Relaxed structures: R-3c AlF3(0001) on Fm-3m CdF2(111)

4 cells of AlF3(0001) on 7 of CdF2(111), with [11-20] along [2-31]; the film is strained by +4.9% and +4.9% in the plane and −2.9% along its normal. The learned potential PET-MAD placed the film on the substrate, for up to three pairs of terminations. DFT then relaxed up to 6 Å on each side of the interface, with the rest of the substrate held and the rest of the film rigid, and the same atoms of each slab alone.

The interface (36 Al, 42 Cd and 192 F atoms), relaxed in r2SCAN+rVV10:
270
Lattice="-1.9016 9.8809 0 -7.6063 -6.5872 0 0 0 50.4" pbc="T T F"
F -7.605 -6.583 6.732
F -5.703 -3.29 6.732
F -7.605 0.004 6.732
F -3.802 0.004 6.732
F -5.703 3.297 6.732
F -1.9 3.297 6.732
F -3.802 6.591 6.732
Cd -7.603 -2.193 7.51
Cd -3.8 -2.193 7.51
Cd -5.701 1.1 7.51
Cd -1.898 1.1 7.51
Cd -7.603 4.394 7.51
Cd -3.8 4.394 7.51
Cd -1.898 7.687 7.51
F -7.604 -4.39 8.306
F -5.703 -1.096 8.306
F -1.899 -1.096 8.306
F -7.604 2.197 8.306
F -3.801 2.197 8.306
F -5.703 5.491 8.306
F -1.899 5.491 8.306
F -7.605 -2.195 9.849
F -3.802 -2.195 9.849
F -5.704 1.099 9.849
F -1.901 1.099 9.849
F -7.605 4.393 9.849
F -3.802 4.393 9.849
F -1.901 7.686 9.849
Cd -7.606 -4.391 10.612
Cd -5.704 -1.098 10.612
Cd -1.901 -1.098 10.612
Cd -7.606 2.196 10.612
Cd -3.803 2.196 10.612
Cd -5.704 5.49 10.612
Cd -1.901 5.489 10.612
F -5.705 -3.294 11.395
F -7.607 0 11.395
F -3.804 0 11.395
F 0 0 11.395
F -5.705 3.293 11.395
F -1.902 3.293 11.395
F -3.804 6.587 11.395
F -7.606 -4.391 12.934
F -5.705 -1.098 12.934
F -1.902 -1.098 12.934
F -7.606 2.196 12.934
F -3.803 2.196 12.934
F -5.705 5.489 12.934
F -1.902 5.489 12.934
Cd -5.705 -3.294 13.71
Cd -7.606 0 13.71
Cd -3.803 0 13.71
Cd 0 0 13.71
Cd -5.705 3.294 13.71
Cd -1.902 3.294 13.71
Cd -3.803 6.587 13.71
F -7.606 -2.196 14.486
F -3.803 -2.196 14.486
F -5.705 1.098 14.486
F -1.902 1.098 14.486
F -7.606 4.392 14.486
F -3.803 4.391 14.486
F -1.902 7.685 14.486
F -5.705 -3.294 16.039
F -7.606 0 16.039
F -3.803 0 16.039
F 0 0 16.039
F -5.705 3.294 16.039
F -1.902 3.294 16.039
F -3.803 6.587 16.039
Cd -7.606 -2.196 16.815
Cd -3.803 -2.196 16.815
Cd -5.705 1.098 16.815
Cd -1.902 1.098 16.815
Cd -7.606 4.392 16.815
Cd -3.803 4.391 16.815
Cd -1.902 7.685 16.815
F -7.606 -4.391 17.592
F -5.705 -1.098 17.592
F -1.902 -1.098 17.592
F -7.606 2.196 17.592
F -3.803 2.196 17.592
F -5.705 5.489 17.592
F -1.902 5.489 17.592
F -7.628 -2.244 19.141
F -3.811 -2.172 19.142
F -1.893 1.141 19.11
F -7.573 4.422 19.11
F -3.814 4.357 19.146
F -1.87 7.662 19.123
F -5.726 1.096 19.176
Cd -7.601 -4.401 19.914
Cd -5.717 -1.089 19.889
Cd -1.801 -1.082 19.884
Cd -7.65 2.197 19.939
Cd -3.836 2.205 19.927
Cd -5.697 5.486 19.908
Cd -1.932 5.454 19.922
F -7.55 -6.5 20.621
F -3.673 0.029 20.602
F -3.804 6.576 20.611
F -5.692 -3.278 20.653
F -7.675 -0.098 20.665
F -5.787 3.273 20.699
F -1.943 3.264 20.713
F -1.528 -1.257 22.194
F -5.568 -0.796 22.188
F -7.707 1.932 22.29
F -5.53 5.461 22.283
F -4.068 2.274 22.412
F -2.116 5.508 22.4
F -7.618 -2.52 22.479
F -1.538 1.205 22.652
F -7.934 4.609 22.698
Cd -3.497 0.017 22.802
Cd -5.515 -3.128 22.89
Cd -7.635 -0.286 22.962
Cd -6.058 3.298 22.998
Cd -2.011 3.26 22.997
Cd -3.854 6.697 23.059
Cd -9.43 3.175 23.464
F -3.771 -2.038 23.692
F -8.89 0.871 24.542
F -6.462 0.584 24.657
F -4.973 4.03 24.723
F -7.61 -4.601 24.827
F -6.359 -2.457 24.841
F -3.445 0.755 24.841
F -1.624 -0.871 24.85
F -7.528 2.927 24.858
F -2.428 3.812 24.996
F -3.597 6.098 25.065
Al -7.63 1.359 25.765
Al -3.769 4.568 25.905
Al -6.802 -3.647 26.02
Al -2.765 -0.287 26.043
F -3.092 -1.873 26.756
F -7.9 -0.185 26.756
F -5.299 -3.152 26.871
F -7.982 -2.758 26.915
F -6.271 1.833 26.891
F -8.847 2.203 26.872
F -3.988 3.025 26.862
F -5.06 5.386 26.94
F -6.741 -5.123 27.016
F -1.478 0.419 26.993
F -4.035 0.401 27.115
F -2.55 5.188 27.099
Al -3.812 -3.14 27.908
Al -8.602 -1.381 27.937
Al -4.782 1.837 27.931
Al -7.57 -6.397 27.982
F -4.518 -1.785 28.908
F -7.057 -1.455 28.889
F -5.47 3.179 28.932
F -4.206 6.753 28.912
F -5.576 0.628 29.008
F -0.664 1.525 28.991
F -3.256 1.823 28.951
F -8.003 3.374 28.989
F -1.704 3.917 29.014
F -6.525 5.547 29
F -1.625 6.522 28.974
F -2.733 8.836 28.954
Al -5.707 -0.89 29.969
Al -1.901 2.409 29.981
Al -6.652 4.043 29.989
Al -2.862 7.347 29.985
F -6.004 -4.988 30.996
F -8.153 -3.531 30.993
F -5.805 -2.392 30.999
F -2.2 -1.695 30.996
F -4.35 -0.238 30.993
F -6.954 -0.048 30.996
F -2.002 0.902 30.999
F -9.104 1.409 30.993
F -6.756 2.548 30.999
F -3.151 3.246 30.996
F -5.301 4.703 30.993
F -2.953 5.842 30.999
Al -6.658 -3.635 32.011
Al -2.855 -0.342 32.011
Al -7.609 1.305 32.011
Al -3.806 4.599 32.011
F -7.502 -4.887 33.012
F -5.155 -3.747 33.017
F -7.305 -2.27 33.017
F -3.699 -1.594 33.012
F -1.351 -0.453 33.017
F -8.452 0.053 33.012
F -3.502 1.023 33.017
F -6.105 1.194 33.017
F -8.256 2.67 33.017
F -4.649 3.347 33.012
F -2.302 4.487 33.017
F -4.453 5.963 33.017
Al -7.606 -6.38 34.025
Al -3.803 -3.087 34.025
Al -8.557 -1.44 34.025
Al -4.754 1.854 34.025
F -5.053 -2.244 35.035
F -7.202 -0.787 35.032
F -4.854 0.353 35.038
F -1.25 1.05 35.035
F -3.399 2.507 35.032
F -6.004 2.697 35.035
F -1.051 3.646 35.038
F -8.153 4.154 35.032
F -5.805 5.293 35.038
F -2.2 5.99 35.035
F -4.35 7.447 35.032
F -2.002 8.587 35.038
Al -5.707 -0.891 36.05
Al -1.904 2.403 36.05
Al -6.658 4.05 36.05
Al -2.855 7.344 36.05
F -5.404 -4.466 37.055
F -8.007 -4.296 37.056
F -6.551 -2.143 37.051
F -1.601 -1.173 37.055
F -4.204 -1.002 37.056
F -6.354 0.474 37.055
F -8.958 0.645 37.056
F -2.748 1.151 37.051
F -7.502 2.798 37.051
F -2.551 3.768 37.055
F -5.155 3.938 37.056
F -3.699 6.091 37.051
Al -6.641 -3.64 38.082
Al -2.86 -0.34 38.057
Al -7.592 1.301 38.082
Al -3.811 4.601 38.057
F -1.5 0.288 39.046
F -2.451 5.228 39.046
F -6.796 -5.142 39.083
F -7.864 -2.787 39.114
F -3.014 -1.81 39.086
F -7.746 -0.202 39.083
F -4.086 0.505 39.1
F -8.815 2.153 39.114
F -3.965 3.13 39.086
F -5.037 5.445 39.1
F -5.283 -3.041 39.167
F -6.234 1.899 39.167
Al -3.703 -3.081 40.148
Al -0.05 0.187 40.083
Al -4.654 1.86 40.148
Al -1.001 5.127 40.083
F -7.105 -1.468 41.13
F -0.714 1.457 41.107
F -3.202 1.836 41.104
F -8.056 3.472 41.13
F -1.842 3.928 41.122
F -1.665 6.398 41.107
F -4.153 6.776 41.104
F -2.793 8.868 41.122
F -4.464 -1.793 41.24
F -5.494 0.636 41.243
F -5.415 3.147 41.24
F -6.445 5.576 41.243
Al -5.737 -0.901 41.995
Al -6.688 4.039 41.995
Al -1.573 2.534 42.216
Al -2.524 7.475 42.216
F -7.744 -3.426 42.836
F -8.695 1.514 42.836
F -2.46 1.985 43.49
F -3.411 6.926 43.49
F -5.763 -0.868 43.611
F -6.713 4.073 43.611

The strained slab of R-3c AlF3(0001) alone (36 Al and 108 F atoms), relaxed in r2SCAN+rVV10:
144
Lattice="-1.9016 9.8809 0 -7.6063 -6.5872 0 0 0 33.6" pbc="T T F"
F -2.832 -0.329 7.226
F -3.783 4.577 7.221
F -5.997 -3.522 7.357
F -6.988 1.527 7.35
F -0.852 2.202 8.064
F -1.798 7.133 8.053
Al -6.979 -3.817 8.633
Al -7.938 1.14 8.629
Al -2.829 -0.328 8.835
Al -3.779 4.608 8.83
F -3.075 -1.865 9.583
F -4.089 0.566 9.6
F -4.027 3.078 9.59
F -5.034 5.51 9.596
F -6.709 -5.176 9.749
F -5.36 -3.07 9.73
F -7.804 -2.673 9.705
F -7.662 -0.226 9.737
F -1.453 0.205 9.702
F -6.314 1.871 9.739
F -8.773 2.258 9.717
F -2.399 5.139 9.691
Al -3.909 -3.096 10.679
Al -8.509 -1.438 10.744
Al -4.862 1.847 10.682
Al -7.562 -6.38 10.755
F -4.483 -1.75 11.732
F -5.542 0.569 11.744
F -0.71 1.527 11.72
F -3.281 1.808 11.665
F -5.432 3.196 11.732
F -1.754 3.887 11.736
F -6.493 5.506 11.739
F -1.664 6.467 11.711
F -4.241 6.747 11.677
F -2.71 8.83 11.746
F -7.069 -1.526 11.796
F -8.021 3.408 11.803
Al -1.924 2.395 12.742
Al -2.874 7.334 12.743
Al -5.703 -0.901 12.768
Al -6.654 4.039 12.769
F -6.007 -4.995 13.769
F -8.156 -3.538 13.766
F -5.809 -2.399 13.772
F -2.204 -1.701 13.769
F -4.353 -0.245 13.766
F -6.958 -0.055 13.769
F -2.005 0.895 13.772
F -9.107 1.402 13.766
F -6.759 2.542 13.772
F -3.155 3.239 13.769
F -5.304 4.696 13.766
F -2.956 5.835 13.772
Al -6.661 -3.642 14.785
Al -2.858 -0.348 14.785
Al -7.612 1.298 14.785
Al -3.809 4.592 14.785
F -7.505 -4.894 15.785
F -5.158 -3.753 15.79
F -7.309 -2.277 15.79
F -3.702 -1.6 15.785
F -1.355 -0.46 15.79
F -8.456 0.046 15.785
F -3.506 1.016 15.79
F -6.109 1.187 15.79
F -8.26 2.663 15.79
F -4.653 3.34 15.785
F -2.306 4.481 15.79
F -4.456 5.957 15.79
Al -7.609 -6.387 16.799
Al -3.806 -3.093 16.799
Al -8.56 -1.447 16.799
Al -4.757 1.847 16.799
F -5.056 -2.25 17.808
F -7.206 -0.794 17.805
F -4.858 0.346 17.811
F -1.253 1.043 17.808
F -3.402 2.5 17.805
F -6.007 2.69 17.808
F -1.055 3.639 17.811
F -8.156 4.147 17.805
F -5.809 5.286 17.811
F -2.204 5.984 17.808
F -4.353 7.44 17.805
F -2.005 8.58 17.811
Al -5.711 -0.897 18.824
Al -1.907 2.396 18.824
Al -6.661 4.043 18.824
Al -2.858 7.337 18.824
F -5.407 -4.473 19.829
F -8.01 -4.302 19.829
F -6.554 -2.149 19.824
F -1.604 -1.179 19.829
F -4.207 -1.009 19.829
F -6.358 0.467 19.829
F -8.961 0.638 19.829
F -2.751 1.144 19.824
F -7.505 2.791 19.824
F -2.555 3.761 19.829
F -5.158 3.932 19.829
F -3.702 6.085 19.824
Al -2.864 -0.346 20.83
Al -3.815 4.594 20.83
Al -6.644 -3.646 20.855
Al -7.595 1.294 20.855
F -1.504 0.281 21.82
F -2.454 5.221 21.82
F -6.799 -5.149 21.857
F -5.286 -3.048 21.941
F -7.867 -2.794 21.887
F -3.018 -1.817 21.859
F -7.75 -0.209 21.857
F -4.089 0.498 21.873
F -6.237 1.892 21.941
F -8.818 2.147 21.887
F -3.968 3.123 21.859
F -5.04 5.438 21.873
Al -3.707 -3.087 22.922
Al -0.054 0.18 22.856
Al -4.658 1.853 22.922
Al -1.004 5.12 22.856
F -7.108 -1.475 23.903
F -0.718 1.451 23.88
F -3.205 1.829 23.877
F -8.059 3.465 23.903
F -1.846 3.921 23.895
F -1.669 6.391 23.88
F -4.156 6.769 23.877
F -2.796 8.861 23.895
F -4.467 -1.8 24.013
F -5.497 0.629 24.016
F -5.418 3.14 24.013
F -6.448 5.57 24.016
Al -5.741 -0.908 24.768
Al -6.692 4.032 24.768
Al -1.577 2.528 24.99
Al -2.527 7.468 24.99
F -7.748 -3.433 25.609
F -8.698 1.508 25.609
F -2.464 1.979 26.264
F -3.414 6.919 26.264
F -5.766 -0.875 26.384
F -6.717 4.066 26.384

The interface (36 Al, 42 Cd and 192 F atoms), relaxed in r2SCAN+rVV10:
270
Lattice="-1.9016 9.8809 0 -7.6063 -6.5872 0 0 0 51.84" pbc="T T F"
F -7.605 -6.583 6.713
F -5.703 -3.29 6.713
F -7.605 0.004 6.713
F -3.802 0.004 6.713
F -5.703 3.297 6.713
F -1.9 3.297 6.713
F -3.802 6.591 6.713
Cd -7.603 -2.193 7.491
Cd -3.8 -2.193 7.491
Cd -5.701 1.1 7.491
Cd -1.898 1.1 7.491
Cd -7.603 4.394 7.491
Cd -3.8 4.394 7.491
Cd -1.898 7.687 7.491
F -7.604 -4.39 8.287
F -5.703 -1.096 8.287
F -1.899 -1.096 8.287
F -7.604 2.197 8.287
F -3.801 2.197 8.287
F -5.703 5.491 8.287
F -1.899 5.491 8.287
F -7.605 -2.195 9.831
F -3.802 -2.195 9.831
F -5.704 1.099 9.831
F -1.901 1.099 9.831
F -7.605 4.393 9.831
F -3.802 4.393 9.831
F -1.901 7.686 9.831
Cd -7.606 -4.391 10.593
Cd -5.704 -1.098 10.593
Cd -1.901 -1.098 10.593
Cd -7.606 2.196 10.593
Cd -3.803 2.196 10.593
Cd -5.704 5.49 10.593
Cd -1.901 5.489 10.593
F -5.705 -3.294 11.376
F -7.607 0 11.376
F -3.804 0 11.376
F 0 0 11.376
F -5.705 3.293 11.376
F -1.902 3.293 11.376
F -3.804 6.587 11.376
F -7.606 -4.391 12.915
F -5.705 -1.098 12.915
F -1.902 -1.098 12.915
F -7.606 2.196 12.915
F -3.803 2.196 12.915
F -5.705 5.489 12.915
F -1.902 5.489 12.915
Cd -5.705 -3.294 13.691
Cd -7.606 0 13.691
Cd -3.803 0 13.691
Cd 0 0 13.691
Cd -5.705 3.294 13.691
Cd -1.902 3.294 13.691
Cd -3.803 6.587 13.691
F -7.606 -2.196 14.468
F -3.803 -2.196 14.468
F -5.705 1.098 14.468
F -1.902 1.098 14.468
F -7.606 4.392 14.468
F -3.803 4.391 14.468
F -1.902 7.685 14.468
F -5.705 -3.294 16.02
F -7.606 0 16.02
F -3.803 0 16.02
F 0 0 16.02
F -5.705 3.294 16.02
F -1.902 3.294 16.02
F -3.803 6.587 16.02
Cd -7.606 -2.196 16.797
Cd -3.803 -2.196 16.797
Cd -5.705 1.098 16.797
Cd -1.902 1.098 16.797
Cd -7.606 4.392 16.797
Cd -3.803 4.391 16.797
Cd -1.902 7.685 16.797
F -7.606 -4.391 17.573
F -5.705 -1.098 17.573
F -1.902 -1.098 17.573
F -7.606 2.196 17.573
F -3.803 2.196 17.573
F -5.705 5.489 17.573
F -1.902 5.489 17.573
F -7.584 -2.236 19.099
F -3.843 -2.179 19.143
F -5.66 1.12 19.106
F -1.888 1.09 19.128
F -7.561 4.374 19.118
F -1.914 7.709 19.081
F -3.865 4.381 19.166
Cd -7.577 -4.425 19.886
Cd -5.739 -1.102 19.902
Cd -1.877 -1.06 19.872
Cd -7.606 2.123 19.918
Cd -3.825 2.23 19.91
Cd -5.731 5.489 19.89
Cd -1.876 5.515 19.874
F -7.601 -0.01 20.544
F -1.884 3.3 20.586
F -3.79 6.671 20.596
F -5.739 -3.332 20.737
F -3.788 0.059 20.664
F -9.398 3.265 20.675
F -5.83 3.143 20.853
F -5.578 5.484 22.117
F -1.957 5.501 22.147
F -7.734 -4.526 22.235
F -5.77 -1.068 22.2
F -1.804 -0.983 22.224
F -3.713 2.377 22.294
F -8.031 1.707 22.602
Cd -3.928 0.007 22.877
Cd -1.759 3.381 22.867
Cd -3.81 6.73 22.866
Cd -5.563 -3.324 23.048
Cd -9.427 3.316 23.042
Cd -5.644 3.271 23.15
F -7.495 4.356 23.457
F -3.764 -2.109 23.616
Cd -7.532 -0.177 23.578
F -7.403 -2.352 23.74
F -5.637 1.133 23.724
F -2.258 1.013 24.064
F -4.27 4.889 24.176
F -2.206 6.38 24.472
F -0.871 -0.743 24.89
F -2.143 3.802 24.917
Al -3.075 5.177 25.529
Al -2.055 0.312 25.674
F -6.521 -5.361 25.928
F -7.289 -0.357 25.897
F -3.104 -0.94 26.214
F -4.008 6.589 26.176
F -3.09 1.627 26.255
F -4.646 -2.955 26.472
F -5.59 2.115 26.502
F -4.034 4.104 26.55
F -1.83 5.362 26.776
F -1.021 0.542 27.013
Al -3.256 -2.456 27.308
Al -4.206 2.54 27.395
Al -6.916 -5.62 27.524
Al -7.882 -0.688 27.461
F -6.401 -0.16 28.287
F -2.573 3.074 28.299
F -7.29 4.74 28.265
F -3.576 8.065 28.251
F -7.903 -2.152 28.424
F -8.852 2.754 28.399
F -5.102 6.019 28.443
F -7.809 -4.551 28.549
F -4.192 -1.457 28.501
F -8.855 0.36 28.454
F -4.156 1.082 28.451
F -5.136 3.42 28.662
Al -4.988 -0.14 29.435
Al -2.192 8.136 29.42
Al -1.221 3.208 29.452
Al -5.932 4.802 29.457
F -4.837 -3.735 30.4
F -1.021 -0.405 30.371
F -5.785 1.195 30.412
F -1.967 4.549 30.382
F -2.97 6.873 30.433
F -5.837 -1.362 30.453
F -3.559 -0.154 30.538
F -8.343 1.523 30.524
F -2.004 1.931 30.457
F -6.809 3.597 30.487
F -7.414 -3.371 30.579
F -4.52 4.813 30.565
Al -5.969 -2.829 31.496
Al -2.166 0.464 31.496
Al -6.92 2.111 31.496
Al -3.117 5.405 31.496
F -6.07 -4.331 32.509
F -4.614 -2.176 32.503
F -7.219 -1.986 32.506
F -2.267 -1.037 32.509
F -7.02 0.61 32.509
F -0.811 1.117 32.503
F -3.416 1.307 32.506
F -5.565 2.764 32.503
F -8.17 2.954 32.506
F -3.217 3.903 32.509
F -1.762 6.058 32.503
F -4.367 6.248 32.506
Al -6.923 -5.574 33.521
Al -3.119 -2.28 33.521
Al -7.873 -0.633 33.521
Al -4.07 2.66 33.521
F -7.57 -4.209 34.526
F -3.767 -0.915 34.526
F -6.37 -0.745 34.527
F -8.521 0.731 34.526
F -4.914 1.408 34.522
F -2.567 2.549 34.527
F -4.718 4.025 34.526
F -7.321 4.196 34.527
F -1.111 4.702 34.522
F -5.865 6.349 34.522
F -3.518 7.489 34.527
F -2.062 9.642 34.522
Al -5.018 -0.085 35.535
Al -1.215 3.209 35.535
Al -5.969 4.856 35.535
Al -2.166 8.149 35.535
F -5.317 -4.182 36.545
F -7.467 -2.725 36.542
F -5.119 -1.586 36.548
F -1.514 -0.888 36.545
F -3.664 0.568 36.542
F -6.268 0.758 36.545
F -1.316 1.708 36.548
F -8.418 2.215 36.542
F -6.07 3.355 36.548
F -2.465 4.052 36.545
F -4.614 5.509 36.542
F -2.267 6.648 36.548
Al -5.972 -2.829 37.56
Al -2.169 0.465 37.56
Al -6.923 2.111 37.56
Al -3.119 5.405 37.56
F -0.667 0.389 38.532
F -1.618 5.329 38.532
F -6.779 -4.073 38.589
F -4.465 -2.891 38.615
F -6.646 -1.485 38.554
F -2.975 -0.783 38.627
F -7.73 0.867 38.589
F -2.864 1.772 38.621
F -5.416 2.049 38.615
F -7.596 3.456 38.554
F -3.926 4.158 38.627
F -3.815 6.712 38.621
Al -6.936 -5.578 39.578
Al -3.099 -2.265 39.642
Al -7.886 -0.638 39.578
Al -4.05 2.676 39.642
F -8.039 -2.137 40.534
F -8.99 2.804 40.534
F -6.517 -0.066 40.604
F -0.599 1.82 40.562
F -7.468 4.875 40.604
F -1.55 6.76 40.562
F -4.396 -1.456 40.667
F -4.273 1.231 40.74
F -2.702 3.277 40.685
F -5.347 3.485 40.667
F -5.224 6.172 40.74
F -3.652 8.217 40.685
Al -5.038 -0.107 41.606
Al -1.066 3.197 41.643
Al -5.989 4.833 41.606
Al -2.017 8.138 41.643
F -3.405 -0.286 42.545
F -4.355 4.655 42.545
F -7.286 -3.504 42.575
F -8.237 1.436 42.575
F -0.815 -0.401 42.72
F -2.047 2.008 42.723
F -1.766 4.54 42.72
F -2.998 6.949 42.723
F -5.771 0.105 43.062
F -6.722 5.045 43.062
Al -2.117 0.445 43.414
Al -3.068 5.386 43.414
F -2.241 0.432 45.033
F -3.192 5.373 45.033

The strained slab of R-3c AlF3(0001) alone (36 Al and 108 F atoms), relaxed in r2SCAN+rVV10:
144
Lattice="-1.9016 9.8809 0 -7.6063 -6.5872 0 0 0 34.56" pbc="T T F"
F -2.115 0.393 6.793
F -3.064 5.333 6.797
Al -2.225 0.445 8.406
Al -3.176 5.38 8.409
F -7.019 -0.485 8.804
F -7.973 4.46 8.805
F -2.86 1.884 9.072
F -3.813 6.822 9.067
F -3.095 -0.811 9.153
F -4.047 4.126 9.157
F -4.476 -2.978 9.256
F -0.745 0.329 9.253
F -5.426 1.958 9.262
F -1.695 5.266 9.257
Al -6.866 -5.61 10.219
Al -3.245 -2.348 10.182
Al -7.815 -0.67 10.218
Al -4.196 2.591 10.186
F -0.452 1.985 11.054
F -2.693 3.247 11.139
F -1.403 6.922 11.055
F -3.647 8.185 11.142
F -7.956 -2.139 11.166
F -8.908 2.802 11.167
F -4.298 -1.428 11.299
F -6.497 -0.043 11.251
F -4.111 1.133 11.264
F -5.252 3.515 11.297
F -7.452 4.901 11.252
F -5.062 6.078 11.265
Al -4.997 -0.089 12.246
Al -1.219 3.204 12.183
Al -5.949 4.854 12.244
Al -2.171 8.142 12.184
F -4.744 -3.685 13.236
F -7.326 -3.456 13.215
F -0.951 -0.418 13.202
F -5.69 1.253 13.239
F -8.276 1.485 13.216
F -1.973 1.91 13.182
F -1.899 4.525 13.2
F -2.93 6.85 13.182
F -5.827 -1.337 13.273
F -3.522 -0.171 13.293
F -6.782 3.605 13.27
F -4.472 4.775 13.289
Al -5.956 -2.836 14.258
Al -2.153 0.458 14.258
Al -6.907 2.104 14.258
Al -3.104 5.398 14.258
F -6.057 -4.337 15.271
F -4.602 -2.183 15.265
F -7.206 -1.993 15.268
F -2.254 -1.044 15.271
F -7.008 0.603 15.271
F -0.799 1.11 15.265
F -3.403 1.3 15.268
F -5.552 2.757 15.265
F -8.157 2.947 15.268
F -3.205 3.897 15.271
F -1.749 6.051 15.265
F -4.354 6.241 15.268
Al -6.91 -5.58 16.283
Al -3.107 -2.287 16.283
Al -7.861 -0.64 16.283
Al -4.058 2.654 16.283
F -7.557 -4.216 17.288
F -3.754 -0.922 17.288
F -6.357 -0.751 17.288
F -8.508 0.725 17.288
F -4.901 1.402 17.284
F -2.554 2.542 17.288
F -4.705 4.018 17.288
F -7.308 4.189 17.288
F -1.098 4.695 17.284
F -5.852 6.342 17.284
F -3.505 7.483 17.288
F -2.049 9.636 17.284
Al -5.006 -0.091 18.297
Al -1.202 3.202 18.297
Al -5.956 4.849 18.297
Al -2.153 8.143 18.297
F -5.305 -4.189 19.307
F -7.454 -2.732 19.304
F -5.106 -1.593 19.31
F -1.501 -0.895 19.307
F -3.651 0.562 19.304
F -6.255 0.752 19.307
F -1.303 1.701 19.31
F -8.405 2.208 19.304
F -6.057 3.348 19.31
F -2.452 4.045 19.307
F -4.602 5.502 19.304
F -2.254 6.641 19.31
Al -5.959 -2.836 20.322
Al -2.156 0.458 20.322
Al -6.91 2.105 20.322
Al -3.107 5.398 20.322
F -6.633 -1.491 21.315
F -0.654 0.382 21.293
F -7.584 3.449 21.315
F -1.605 5.322 21.293
F -6.766 -4.08 21.35
F -4.452 -2.898 21.376
F -2.963 -0.789 21.388
F -7.717 0.86 21.35
F -2.852 1.765 21.382
F -5.403 2.043 21.376
F -3.914 4.151 21.388
F -3.802 6.706 21.382
Al -6.923 -5.585 22.339
Al -7.874 -0.645 22.339
Al -3.086 -2.272 22.404
Al -4.037 2.669 22.404
F -8.026 -2.143 23.296
F -0.587 1.813 23.323
F -8.977 2.797 23.296
F -1.537 6.753 23.323
F -4.383 -1.462 23.428
F -6.504 -0.073 23.365
F -2.689 3.27 23.446
F -5.334 3.478 23.428
F -7.455 4.868 23.365
F -3.64 8.211 23.446
F -4.261 1.225 23.502
F -5.212 6.165 23.502
Al -5.025 -0.114 24.367
Al -1.054 3.191 24.405
Al -5.976 4.827 24.367
Al -2.005 8.131 24.405
F -7.273 -3.511 25.336
F -3.392 -0.292 25.307
F -8.224 1.429 25.336
F -4.343 4.648 25.307
F -0.803 -0.408 25.482
F -2.035 2.001 25.484
F -1.754 4.533 25.482
F -2.986 6.942 25.484
F -5.759 0.098 25.823
F -6.709 5.039 25.823
Al -2.104 0.438 26.175
Al -3.055 5.379 26.175
F -2.229 0.426 27.795
F -3.18 5.366 27.795
